Relaxed structures from a DFT study of interstitial H at the coincidence interface of Pnma NiSi(010) with Ta-terminated WC-type TaN(0001)

They can include metastable forms and reference structures, such as a clean host or a free molecule. Learned potentials proposed many of the starting structures, and made any amorphous part.

A periodic cell (HN57Ni72Si72Ta76), relaxed in r2SCAN with the first 58 atoms held:
278
Lattice="5.1101 5.5699 0 -15.3303 11.1397 0 -0.7997 1.3897 23.2833" pbc="T T T"
Ni -5.706 10.782 0.133
Si 3.203 4.311 0.188
Ni 1.537 6.147 0.25
Si -11.714 9.911 0.244
Ni -13.407 11.469 0.21
Si -9.02 13.521 0.212
Ni -1.057 0.913 0.331
Si 0.641 2.353 0.281
Si -1.726 4.547 0.31
Si -9.802 7.371 0.289
Si -7.123 8.72 0.261
Ni -8.191 11.133 0.304
Ni -10.764 12.067 0.304
Ni -5.947 6.6 0.428
Ni -0.877 6.773 0.406
Si -4.217 8.342 0.368
Si -1.801 9.191 0.352
Ni -3.2 11.145 0.428
Ni -3.438 6.082 0.469
Si 0.846 8.458 0.471
N -1.903 2.437 19.924
N 2.139 5.364 19.903
N 0.242 7.666 19.917
N -12.416 11.509 19.925
N -9.488 11.824 19.906
N -6.497 12.125 19.926
N -14.309 13.854 19.919
N -11.359 14.149 19.904
N -8.415 14.457 19.9
N -10.294 16.795 19.917
N -3.801 4.75 19.964
N -0.84 5.051 19.951
N -5.695 7.109 19.98
N -2.747 7.384 19.996
N -10.554 9.184 19.959
N -7.588 9.476 19.951
N -4.634 9.766 19.971
N -1.7 10.045 20.001
N -3.565 12.411 19.983
Ta 1.862 7.042 21.324
Ta -7.904 11.197 21.326
Ta -9.766 13.466 21.331
Ta -0.34 1.745 21.382
Ta 0.819 4.392 21.363
Ta -4.139 6.348 21.449
Ta -1.116 6.737 21.421
Ta -5.986 8.781 21.414
Ta -0.087 9.301 21.376
Ta -4.951 11.445 21.409
Ta -12.706 13.131 21.354
Ta -6.839 13.784 21.362
Ta -11.604 15.769 21.408
Ta -8.736 16.132 21.385
Ta -2.147 4.115 21.474
Ta -7.13 6.185 21.466
Ta -8.928 8.512 21.467
Ta -3.072 9.076 21.471
Ta -10.824 10.837 21.452
Ni -10.799 14.222 1.747
Si -7.133 12.459 1.815
Si -12.502 12.711 1.829
Si -9.953 16.373 1.753
Ni -0.776 3.147 1.947
Ni 1.78 3.715 1.895
Si 0.143 5.342 1.932
Si -9.842 10.752 1.921
Ni -8.215 14.824 1.863
Si 2.62 7.215 1.952
Ni -10.764 8.62 1.972
Ni -3.25 3.898 2.144
Si -4.979 5.384 2.106
Si -7.451 6.955 2.13
Ni -5.75 8.602 2.131
Si -2.355 7.154 2.159
Ni -0.655 8.701 2.225
Ni -8.22 9.202 2.202
Si -4.844 10.788 2.188
Ni -3.188 9.301 2.26
Ni -0.757 0.941 3.456
Si 0.933 2.441 3.548
Si 3.488 4.315 3.451
Ni -13.488 11.399 3.509
Ni -10.9 12.097 3.495
Si -9.211 13.598 3.502
Ni 1.798 5.867 3.617
Si -11.781 9.9 3.574
Ni -8.342 11.411 3.636
Si -1.594 4.411 3.702
Si -9.286 7.98 3.735
Ni -3.313 5.882 3.811
Ni -0.733 6.57 3.753
Si 0.956 8.081 3.78
Si -6.686 9.849 3.811
Ni -5.843 12.059 3.771
Ni -5.866 6.534 3.888
Si -4.207 8.057 3.866
Si -1.595 9.929 3.874
Ni -3.307 11.384 3.868
Ni -10.856 14.208 5.149
Si -9.998 16.39 5.136
Ni -0.609 3.079 5.243
Ni 1.938 3.731 5.217
Si 2.825 7.137 5.238
Si -10.009 10.827 5.231
Si -12.526 12.685 5.16
Ni -8.31 14.879 5.215
Si 0.276 5.267 5.336
Ni -10.892 8.632 5.334
Si -7.468 12.698 5.316
Ni -3.164 3.763 5.418
Ni -8.345 9.286 5.378
Si -4.878 5.251 5.507
Si -7.473 7.109 5.522
Si -2.314 7.141 5.458
Ni -0.623 8.646 5.49
Ni -3.217 9.294 5.537
Si -4.931 10.791 5.493
Ni -5.784 8.62 5.57
Ni -0.688 0.967 6.815
Ni -13.496 11.435 6.83
Si 0.955 2.51 6.929
Ni 1.923 5.861 6.931
Ni -8.484 11.427 6.944
Ni -10.977 12.107 6.89
Si -9.315 13.65 6.881
Si -11.788 15.428 6.879
Si -1.474 4.368 6.982
Ni -0.627 6.544 7.046
Si -11.815 9.905 6.967
Ni -3.226 5.821 7.102
Si -9.375 8.005 7.051
Si 1.059 8.049 7.107
Ni -5.945 12.088 7.1
Ni -5.85 6.498 7.191
Si -4.156 8.014 7.23
Si -6.851 9.883 7.172
Si -1.599 9.86 7.221
Ni -3.321 11.36 7.152
Si -10.016 16.446 8.441
Ni -8.332 14.945 8.53
Ni 1.997 3.712 8.569
Si 3.009 7.069 8.6
Si -10.04 10.896 8.614
Si -12.546 12.649 8.553
Si -7.658 12.74 8.623
Ni -10.839 14.21 8.596
Ni -0.488 3.252 8.661
Ni -3.007 3.744 8.693
Si 0.501 5.401 8.741
Si -2.208 7.026 8.723
Ni -8.471 9.182 8.715
Si -4.952 10.866 8.749
Si -4.808 5.207 8.8
Si -7.524 7.089 8.823
Ni -11.027 8.638 8.79
Ni -5.846 8.619 8.807
Ni -0.497 8.575 8.804
Ni -3.213 9.263 8.885
Ni -13.655 11.483 10.166
Ni -3.223 5.643 10.419
Ni 2.286 5.61 10.416
Ni -5.859 6.512 10.419
Ni -11.111 12.152 10.358
Si 0.859 2.581 10.469
Si -1.137 4.724 10.516
Si -9.707 7.665 10.481
Si -12.058 9.945 10.514
Ni -3.214 11.423 10.499
Ni -6.471 12.011 10.504
Si -12.073 14.567 10.499
Si -9.482 14.738 10.487
Ni -1.743 2.472 10.643
Si 4.5 6.008 10.591
Ni 0.122 6.68 10.59
Si -4.239 7.946 10.573
Si -7.323 9.802 10.584
Si -1.447 9.971 10.615
Si -8.819 12.189 10.641
Si 1.155 8.763 10.661
Ni -9.728 9.951 10.703
Ni -2.037 7.836 10.781
Ni -5.07 9.968 10.757
H -7.318 7.761 11.904
Ta 0.72 4.402 12.649
Ta -12.735 13.179 12.633
Ta 1.794 6.989 12.701
Ta -3.077 9.148 12.749
Ta -13.799 10.531 12.69
Ta -9.753 13.486 12.723
Ta -6.71 13.815 12.657
Ta -11.652 15.835 12.735
Ta -0.354 1.765 12.79
Ta -2.309 4.081 12.762
Ta -7.027 6.071 12.785
Ta -4.103 6.419 12.771
Ta -1.195 6.627 12.781
Ta -8.867 8.549 12.796
Ta -5.963 8.771 12.773
Ta -0.123 9.319 12.778
Ta -10.814 10.92 12.768
Ta -7.835 11.179 12.787
Ta -4.9 11.488 12.763
N -1.95 2.41 14.194
N 1.019 2.73 14.172
N -3.86 4.76 14.235
N -0.882 5.031 14.206
N 2.086 5.355 14.16
N -8.637 6.84 14.229
N -5.694 7.107 14.238
N -2.771 7.41 14.214
N 0.186 7.662 14.199
N -10.51 9.196 14.181
N -7.539 9.482 14.243
N -4.643 9.775 14.216
N -1.695 10.042 14.242
N -12.429 11.515 14.165
N -9.44 11.825 14.213
N -6.474 12.133 14.203
N -11.367 14.154 14.157
N -8.361 14.462 14.16
N -10.274 16.793 14.188
Ta -0.331 1.74 15.619
Ta -2.225 4.073 15.636
Ta 0.742 4.373 15.592
Ta -1.151 6.711 15.642
Ta 1.812 7.009 15.608
Ta -8.922 8.5 15.65
Ta -10.812 10.844 15.621
Ta -7.844 11.145 15.638
Ta -4.891 11.431 15.645
Ta -12.703 13.178 15.587
Ta -9.735 13.482 15.604
Ta -6.769 13.782 15.602
Ta -11.629 15.811 15.603
Ta -8.663 16.114 15.599
Ta -7.054 6.141 15.667
Ta -4.104 6.424 15.658
Ta -5.971 8.785 15.658
Ta -3.029 9.066 15.656
Ta -0.074 9.348 15.65
N 2.094 5.351 17.042
N -12.426 11.519 17.046
N -14.307 13.863 17.044
N -11.353 14.155 17.037
N -8.387 14.458 17.042
N -10.274 16.789 17.048
N -1.94 2.424 17.061
N -3.828 4.761 17.093
N -0.867 5.054 17.073
N -5.705 7.114 17.106
N -2.755 7.404 17.101
N 0.205 7.694 17.076
N -10.541 9.183 17.067
N -7.579 9.471 17.087
N -4.625 9.76 17.097
N -1.677 10.043 17.107
N -9.466 11.817 17.058
N -6.5 12.12 17.068
N -3.546 12.405 17.099
Ta -0.327 1.745 18.495
Ta -2.208 4.083 18.532
Ta 0.753 4.378 18.496
Ta -1.137 6.715 18.53
Ta 1.83 7.015 18.489
Ta -8.934 8.498 18.541
Ta -5.977 8.78 18.543
Ta -0.061 9.353 18.532
Ta -10.821 10.835 18.515
Ta -7.859 11.134 18.503
Ta -4.899 11.426 18.534
Ta -12.703 13.177 18.483
Ta -9.747 13.478 18.479
Ta -6.783 13.778 18.503
Ta -11.625 15.815 18.491
Ta -8.667 16.112 18.493
Ta -7.055 6.139 18.561
Ta -4.095 6.423 18.555
Ta -3.02 9.065 18.56

A periodic cell (HN57Ni72Si72Ta76), relaxed in r2SCAN with the first 58 atoms held:
278
Lattice="5.1101 5.5699 0 -15.3303 11.1397 0 -0.7997 1.3897 23.2833" pbc="T T T"
Ni -5.706 10.782 0.133
Si 3.203 4.311 0.188
Ni 1.537 6.147 0.25
Si -11.714 9.911 0.244
Ni -13.407 11.469 0.21
Si -9.02 13.521 0.212
Ni -1.057 0.913 0.331
Si 0.641 2.353 0.281
Si -1.726 4.547 0.31
Si -9.802 7.371 0.289
Si -7.123 8.72 0.261
Ni -8.191 11.133 0.304
Ni -10.764 12.067 0.304
Ni -5.947 6.6 0.428
Ni -0.877 6.773 0.406
Si -4.217 8.342 0.368
Si -1.801 9.191 0.352
Ni -3.2 11.145 0.428
Ni -3.438 6.082 0.469
Si 0.846 8.458 0.471
N -1.903 2.437 19.924
N 2.139 5.364 19.903
N 0.242 7.666 19.917
N -12.416 11.509 19.925
N -9.488 11.824 19.906
N -6.497 12.125 19.926
N -14.309 13.854 19.919
N -11.359 14.149 19.904
N -8.415 14.457 19.9
N -10.294 16.795 19.917
N -3.801 4.75 19.964
N -0.84 5.051 19.951
N -5.695 7.109 19.98
N -2.747 7.384 19.996
N -10.554 9.184 19.959
N -7.588 9.476 19.951
N -4.634 9.766 19.971
N -1.7 10.045 20.001
N -3.565 12.411 19.983
Ta 1.862 7.042 21.324
Ta -7.904 11.197 21.326
Ta -9.766 13.466 21.331
Ta -0.34 1.745 21.382
Ta 0.819 4.392 21.363
Ta -4.139 6.348 21.449
Ta -1.116 6.737 21.421
Ta -5.986 8.781 21.414
Ta -0.087 9.301 21.376
Ta -4.951 11.445 21.409
Ta -12.706 13.131 21.354
Ta -6.839 13.784 21.362
Ta -11.604 15.769 21.408
Ta -8.736 16.132 21.385
Ta -2.147 4.115 21.474
Ta -7.13 6.185 21.466
Ta -8.928 8.512 21.467
Ta -3.072 9.076 21.471
Ta -10.824 10.837 21.452
Ni -10.801 14.223 1.746
Si -7.138 12.461 1.817
Si -12.504 12.712 1.829
Si -9.954 16.374 1.753
Ni -0.777 3.148 1.947
Ni 1.778 3.716 1.895
Si 0.142 5.344 1.932
Si -9.843 10.754 1.922
Ni -8.217 14.825 1.863
Si 2.618 7.218 1.951
Ni -10.765 8.621 1.973
Ni -3.25 3.9 2.143
Si -4.979 5.384 2.104
Si -7.452 6.959 2.127
Ni -5.75 8.606 2.128
Si -2.356 7.157 2.157
Ni -0.655 8.703 2.223
Ni -8.22 9.206 2.2
Si -4.843 10.791 2.187
Ni -3.187 9.305 2.258
Ni -0.761 0.943 3.453
Si 0.929 2.444 3.548
Si 3.486 4.317 3.451
Ni -13.492 11.402 3.511
Ni -10.903 12.1 3.494
Si -9.215 13.6 3.502
Ni 1.796 5.871 3.617
Si -11.785 9.903 3.572
Ni -8.345 11.413 3.639
Si -1.596 4.416 3.7
Si -9.284 7.983 3.734
Ni -3.315 5.887 3.809
Ni -0.735 6.575 3.753
Si 0.954 8.086 3.781
Si -6.686 9.853 3.808
Ni -5.843 12.063 3.768
Ni -5.865 6.539 3.883
Si -4.207 8.061 3.862
Si -1.593 9.934 3.872
Ni -3.305 11.387 3.864
Si -10.007 16.391 5.133
Ni -0.614 3.085 5.242
Ni 1.934 3.736 5.216
Si 2.822 7.144 5.236
Si -10.014 10.829 5.231
Si -12.528 12.689 5.159
Ni -10.86 14.211 5.152
Ni -8.317 14.881 5.216
Si 0.273 5.274 5.336
Ni -10.894 8.637 5.329
Si -7.471 12.707 5.31
Ni -3.168 3.772 5.415
Ni -8.344 9.29 5.375
Si -4.881 5.262 5.509
Si -7.468 7.111 5.519
Si -2.318 7.149 5.454
Ni -0.626 8.655 5.492
Ni -3.215 9.299 5.532
Si -4.928 10.792 5.484
Ni -5.78 8.623 5.563
Ni -0.694 0.965 6.816
Ni -13.507 11.436 6.822
Si 0.943 2.51 6.919
Ni 1.918 5.873 6.926
Ni -8.476 11.43 6.929
Ni -10.984 12.112 6.892
Si -9.323 13.655 6.893
Si -11.791 15.432 6.88
Si -1.481 4.383 6.978
Ni -0.633 6.559 7.041
Si -9.369 8.003 7.04
Si -11.83 9.906 6.961
Ni -3.23 5.837 7.102
Si 1.053 8.064 7.108
Ni -5.94 12.092 7.085
Ni -5.85 6.509 7.197
Si -4.155 8.03 7.235
Si -6.837 9.89 7.161
Si -1.606 9.871 7.223
Ni -3.325 11.366 7.151
Si -10.02 16.439 8.443
Ni 1.976 3.732 8.542
Si -12.582 12.661 8.546
Ni -8.336 14.945 8.547
Si 3.004 7.094 8.588
Si -10.024 10.857 8.569
Si -7.64 12.74 8.604
Ni -10.863 14.204 8.618
Ni -0.495 3.263 8.654
Ni -3.012 3.764 8.692
Si 0.484 5.421 8.735
Si -2.205 7.03 8.73
Ni -8.455 9.187 8.686
Si -4.815 5.225 8.81
Si -7.524 7.089 8.83
Ni -11.015 8.637 8.768
Ni -5.845 8.627 8.807
Ni -0.506 8.594 8.806
Si -4.963 10.879 8.752
Ni -3.22 9.288 8.899
Ni -13.644 11.472 10.176
Ni -11.063 12.089 10.235
Ni -3.227 5.652 10.427
Ni 2.258 5.679 10.398
Ni -5.872 6.533 10.434
Si 0.841 2.564 10.457
Si -1.142 4.734 10.514
Si -9.75 7.679 10.495
Si -12.053 9.91 10.515
Ni -6.467 11.973 10.501
Si -12.164 14.68 10.473
Si -9.541 14.737 10.501
Ni -1.735 2.485 10.642
Si 4.488 6.005 10.583
Ni 0.092 6.702 10.586
Si -4.246 7.956 10.591
Si -7.313 9.701 10.612
Si -1.471 9.993 10.615
Ni -3.213 11.502 10.575
Si -8.771 12.177 10.621
Si 1.162 8.766 10.658
Ni -9.7 9.955 10.689
Ni -2.049 7.854 10.78
Ni -5.055 9.976 10.76
H -11.174 12.532 11.882
Ta 0.708 4.412 12.641
Ta -12.79 13.204 12.627
Ta 1.791 6.993 12.698
Ta -13.8 10.521 12.696
Ta -6.703 13.797 12.664
Ta -11.646 15.825 12.725
Ta -0.369 1.759 12.787
Ta -2.311 4.085 12.762
Ta -7.027 6.113 12.787
Ta -4.105 6.427 12.777
Ta -1.2 6.639 12.783
Ta -8.816 8.509 12.774
Ta -5.963 8.751 12.773
Ta -3.072 9.158 12.755
Ta -0.125 9.327 12.773
Ta -10.8 10.867 12.784
Ta -7.829 11.159 12.782
Ta -4.899 11.482 12.77
Ta -9.702 13.477 12.75
N -1.952 2.412 14.193
N 1.018 2.729 14.162
N -3.859 4.762 14.235
N -0.884 5.034 14.204
N 2.083 5.355 14.154
N -8.634 6.831 14.237
N -5.688 7.107 14.246
N -2.769 7.416 14.217
N 0.185 7.667 14.197
N -10.503 9.188 14.182
N -7.534 9.473 14.239
N -4.641 9.774 14.223
N -1.694 10.049 14.244
N -12.427 11.513 14.158
N -9.427 11.81 14.223
N -6.473 12.125 14.207
N -11.363 14.148 14.155
N -8.355 14.454 14.167
N -10.272 16.788 14.185
Ta -0.331 1.737 15.617
Ta -2.224 4.073 15.636
Ta 0.742 4.374 15.589
Ta -1.15 6.712 15.642
Ta 1.812 7.009 15.607
Ta -8.919 8.495 15.647
Ta -0.073 9.35 15.649
Ta -10.809 10.838 15.625
Ta -7.841 11.137 15.639
Ta -12.701 13.176 15.584
Ta -9.734 13.476 15.611
Ta -6.766 13.777 15.605
Ta -11.629 15.809 15.6
Ta -8.663 16.112 15.599
Ta -7.051 6.141 15.67
Ta -4.101 6.426 15.66
Ta -5.969 8.783 15.66
Ta -3.026 9.068 15.658
Ta -4.889 11.428 15.651
N 2.093 5.349 17.039
N -12.426 11.518 17.044
N -14.307 13.862 17.041
N -11.354 14.153 17.035
N -8.387 14.456 17.043
N -10.274 16.787 17.046
N -1.939 2.423 17.06
N -3.827 4.761 17.094
N -0.865 5.054 17.072
N -5.702 7.113 17.111
N -2.753 7.404 17.103
N 0.207 7.694 17.075
N -10.54 9.18 17.068
N -7.579 9.469 17.089
N -4.623 9.759 17.101
N -1.675 10.043 17.11
N -9.466 11.814 17.06
N -6.5 12.118 17.07
N -3.545 12.404 17.102
Ta -0.326 1.744 18.494
Ta -2.207 4.082 18.532
Ta 0.753 4.377 18.494
Ta -1.137 6.715 18.53
Ta 1.831 7.015 18.488
Ta -8.933 8.496 18.541
Ta -5.976 8.779 18.544
Ta -0.06 9.353 18.532
Ta -10.821 10.834 18.516
Ta -7.859 11.132 18.503
Ta -4.899 11.425 18.536
Ta -12.703 13.177 18.482
Ta -9.747 13.476 18.48
Ta -6.783 13.777 18.504
Ta -11.625 15.814 18.49
Ta -8.667 16.111 18.493
Ta -7.054 6.138 18.562
Ta -4.094 6.423 18.555
Ta -3.019 9.064 18.561

A periodic cell (HN57Ni72Si72Ta76), relaxed in r2SCAN with the first 58 atoms held:
278
Lattice="5.1101 5.5699 0 -15.3303 11.1397 0 -0.7997 1.3897 23.2833" pbc="T T T"
Ni -5.706 10.782 0.133
Si 3.203 4.311 0.188
Ni 1.537 6.147 0.25
Si -11.714 9.911 0.244
Ni -13.407 11.469 0.21
Si -9.02 13.521 0.212
Ni -1.057 0.913 0.331
Si 0.641 2.353 0.281
Si -1.726 4.547 0.31
Si -9.802 7.371 0.289
Si -7.123 8.72 0.261
Ni -8.191 11.133 0.304
Ni -10.764 12.067 0.304
Ni -5.947 6.6 0.428
Ni -0.877 6.773 0.406
Si -4.217 8.342 0.368
Si -1.801 9.191 0.352
Ni -3.2 11.145 0.428
Ni -3.438 6.082 0.469
Si 0.846 8.458 0.471
N -1.903 2.437 19.924
N 2.139 5.364 19.903
N 0.242 7.666 19.917
N -12.416 11.509 19.925
N -9.488 11.824 19.906
N -6.497 12.125 19.926
N -14.309 13.854 19.919
N -11.359 14.149 19.904
N -8.415 14.457 19.9
N -10.294 16.795 19.917
N -3.801 4.75 19.964
N -0.84 5.051 19.951
N -5.695 7.109 19.98
N -2.747 7.384 19.996
N -10.554 9.184 19.959
N -7.588 9.476 19.951
N -4.634 9.766 19.971
N -1.7 10.045 20.001
N -3.565 12.411 19.983
Ta 1.862 7.042 21.324
Ta -7.904 11.197 21.326
Ta -9.766 13.466 21.331
Ta -0.34 1.745 21.382
Ta 0.819 4.392 21.363
Ta -4.139 6.348 21.449
Ta -1.116 6.737 21.421
Ta -5.986 8.781 21.414
Ta -0.087 9.301 21.376
Ta -4.951 11.445 21.409
Ta -12.706 13.131 21.354
Ta -6.839 13.784 21.362
Ta -11.604 15.769 21.408
Ta -8.736 16.132 21.385
Ta -2.147 4.115 21.474
Ta -7.13 6.185 21.466
Ta -8.928 8.512 21.467
Ta -3.072 9.076 21.471
Ta -10.824 10.837 21.452
Ni -10.8 14.221 1.746
Si -7.136 12.462 1.816
Si -12.505 12.712 1.827
Si -9.956 16.372 1.751
Ni -0.78 3.147 1.946
Ni 1.776 3.715 1.895
Si 0.14 5.344 1.935
Si -9.841 10.751 1.92
Ni -8.215 14.824 1.861
Si 2.617 7.215 1.953
Ni -10.761 8.619 1.973
Ni -3.252 3.898 2.144
Si -4.978 5.388 2.108
Si -7.445 6.958 2.131
Ni -5.744 8.607 2.13
Si -2.352 7.155 2.161
Ni -0.653 8.704 2.225
Ni -8.215 9.206 2.202
Si -4.836 10.793 2.187
Ni -3.182 9.305 2.262
Si 3.486 4.314 3.45
Ni -0.762 0.939 3.455
Si 0.926 2.436 3.544
Ni -13.492 11.395 3.503
Ni -10.9 12.097 3.489
Si -9.211 13.596 3.499
Ni 1.793 5.864 3.618
Si -11.782 9.9 3.571
Ni -8.34 11.411 3.633
Si -1.599 4.408 3.704
Si -9.278 7.984 3.735
Ni -3.311 5.888 3.812
Ni -0.736 6.571 3.764
Si 0.951 8.083 3.784
Si -6.678 9.855 3.81
Ni -5.837 12.064 3.767
Ni -5.858 6.541 3.894
Si -4.202 8.064 3.868
Si -1.585 9.935 3.88
Ni -3.297 11.391 3.87
Ni -10.86 14.203 5.146
Si -10.005 16.387 5.134
Ni -0.616 3.072 5.25
Ni 1.934 3.721 5.207
Si 2.817 7.134 5.237
Si -10.008 10.827 5.226
Si -12.526 12.674 5.152
Ni -8.313 14.876 5.212
Si 0.267 5.247 5.329
Ni -10.89 8.633 5.327
Si -7.468 12.699 5.312
Ni -3.167 3.765 5.418
Ni -8.339 9.295 5.376
Si -4.864 5.271 5.524
Si -7.46 7.122 5.524
Si -2.317 7.15 5.466
Ni -0.619 8.659 5.508
Ni -3.209 9.307 5.535
Si -4.923 10.803 5.491
Ni -5.772 8.634 5.571
Ni -0.699 0.956 6.822
Ni -13.501 11.418 6.823
Si 0.971 2.473 6.902
Ni 1.911 5.842 6.917
Ni -8.48 11.43 6.944
Ni -10.978 12.103 6.881
Si -9.315 13.647 6.878
Si -11.792 15.415 6.877
Si -1.507 4.352 7.001
Ni -0.623 6.536 7.021
Si -9.373 8.02 7.047
Si -11.816 9.9 6.96
Ni -3.215 5.843 7.137
Si 1.066 8.058 7.115
Ni -5.942 12.102 7.093
Ni -5.83 6.531 7.208
Si -6.835 9.899 7.167
Si -1.595 9.912 7.21
Ni -3.32 11.387 7.155
Si -4.132 8.05 7.251
Si -10.024 16.429 8.445
Ni -8.335 14.941 8.532
Ni -0.52 3.127 8.608
Ni 1.994 3.669 8.556
Si 2.965 7.019 8.586
Si -10.043 10.904 8.61
Si -12.542 12.615 8.554
Si -7.654 12.738 8.627
Ni -10.844 14.188 8.594
Si 0.442 5.271 8.651
Si -2.133 7.06 8.729
Ni -8.465 9.211 8.688
Ni -3.045 3.737 8.785
Si -4.787 5.263 8.845
Si -7.522 7.12 8.83
Ni -11.029 8.649 8.781
Ni -5.829 8.646 8.806
Ni -0.492 8.63 8.769
Si -4.952 10.894 8.758
Ni -3.183 9.328 8.903
Ni -13.668 11.47 10.174
Si -1.206 4.541 10.437
Ni 2.226 5.59 10.393
Ni -3.113 5.792 10.364
Ni -5.859 6.602 10.434
Ni -11.112 12.143 10.363
Si 0.844 2.56 10.459
Ni -0.048 6.445 10.476
Si -9.782 7.683 10.506
Si -12.058 9.94 10.519
Ni -6.493 11.971 10.514
Si -12.089 14.558 10.493
Si -9.498 14.726 10.488
Ni -1.843 2.391 10.636
Si 4.462 5.975 10.581
Si -4.183 7.981 10.593
Si 0.957 8.43 10.622
Si -7.31 9.705 10.611
Si -1.436 10.065 10.622
Ni -3.21 11.542 10.587
Si -8.817 12.179 10.643
Ni -9.718 9.953 10.697
Ni -1.959 7.941 10.778
Ni -5.042 9.986 10.76
H -3.867 4.859 11.686
Ta 0.712 4.398 12.638
Ta -12.739 13.163 12.63
Ta 1.771 6.98 12.702
Ta -13.794 10.517 12.691
Ta -9.751 13.474 12.728
Ta -6.71 13.801 12.664
Ta -11.664 15.823 12.728
Ta -0.373 1.755 12.771
Ta -2.313 4.072 12.753
Ta -7.018 6.13 12.796
Ta -4.102 6.447 12.787
Ta -1.183 6.649 12.769
Ta -8.815 8.511 12.772
Ta -5.956 8.759 12.77
Ta -3.056 9.172 12.762
Ta -0.132 9.347 12.802
Ta -10.803 10.904 12.768
Ta -7.833 11.162 12.782
Ta -4.901 11.487 12.772
N -1.951 2.408 14.184
N 1.012 2.724 14.16
N -3.856 4.769 14.249
N -0.892 5.031 14.19
N 2.079 5.344 14.156
N -8.633 6.837 14.238
N -2.766 7.425 14.219
N 0.182 7.671 14.198
N -10.507 9.186 14.18
N -7.535 9.477 14.237
N -4.638 9.782 14.224
N -12.428 11.507 14.161
N -9.439 11.817 14.213
N -6.476 12.13 14.205
N -11.369 14.146 14.153
N -8.362 14.453 14.162
N -10.279 16.785 14.177
N -5.685 7.118 14.253
N -1.693 10.058 14.257
Ta -0.333 1.735 15.611
Ta -2.224 4.074 15.633
Ta 0.738 4.369 15.586
Ta -1.152 6.712 15.639
Ta 1.811 7.007 15.606
Ta -8.921 8.499 15.645
Ta -10.812 10.838 15.62
Ta -7.844 11.141 15.636
Ta -12.706 13.173 15.582
Ta -9.737 13.477 15.604
Ta -6.77 13.779 15.602
Ta -11.631 15.807 15.598
Ta -8.665 16.11 15.596
Ta -7.051 6.148 15.676
Ta -4.099 6.431 15.666
Ta -5.97 8.789 15.661
Ta -3.026 9.074 15.663
Ta -0.073 9.353 15.659
Ta -4.89 11.433 15.651
N 2.092 5.349 17.038
N -12.428 11.517 17.043
N -14.31 13.86 17.039
N -11.356 14.152 17.034
N -8.389 14.456 17.041
N -10.276 16.787 17.044
N -1.94 2.423 17.058
N -3.825 4.763 17.096
N -0.868 5.054 17.069
N -5.702 7.117 17.113
N -2.752 7.406 17.105
N 0.206 7.693 17.075
N -10.541 9.181 17.067
N -7.58 9.472 17.088
N -4.623 9.762 17.103
N -1.674 10.046 17.113
N -9.467 11.815 17.057
N -6.501 12.119 17.07
N -3.546 12.407 17.103
Ta -0.327 1.744 18.493
Ta -2.207 4.082 18.531
Ta 0.753 4.377 18.493
Ta -1.136 6.715 18.53
Ta 1.83 7.014 18.488
Ta -8.934 8.498 18.541
Ta -5.977 8.781 18.545
Ta -0.06 9.353 18.534
Ta -10.822 10.835 18.515
Ta -7.86 11.134 18.502
Ta -4.9 11.427 18.536
Ta -12.704 13.176 18.481
Ta -9.748 13.477 18.478
Ta -6.784 13.777 18.503
Ta -11.626 15.814 18.489
Ta -8.668 16.111 18.492
Ta -7.055 6.14 18.564
Ta -4.094 6.424 18.557
Ta -3.019 9.066 18.563
